Relaxed crystal structures

Sr5Mo2N7 (P-1), relaxed in r2SCAN:
{"group": "P-1", "cell": {"a": 6.455, "b": 9.262, "c": 9.318, "alpha": 64.71, "beta": 83.37, "gamma": 89.37}, "sites": [["Sr", "2i", 0.0958, 0.2087, 0.4241], ["Sr", "2i", 0.2056, 0.4158, 0.6482], ["Sr", "2i", 0.2371, 0.0115, 0.0593], ["Sr", "2i", 0.3473, 0.5904, 0.1747], ["Sr", "2i", 0.3973, 0.8451, 0.7383], ["Mo", "2i", 0.0783, 0.3563, 0.0252], ["Mo", "2i", 0.3801, 0.7849, 0.4134], ["N", "2i", 0.0318, 0.5517, 0.8234], ["N", "2i", 0.0893, 0.8082, 0.9645], ["N", "2i", 0.1499, 0.6729, 0.399], ["N", "2i", 0.2693, 0.9491, 0.4585], ["N", "2i", 0.3477, 0.299, 0.0513], ["N", "2i", 0.4511, 0.1358, 0.7831], ["N", "2i", 0.4671, 0.3465, 0.4223]]}
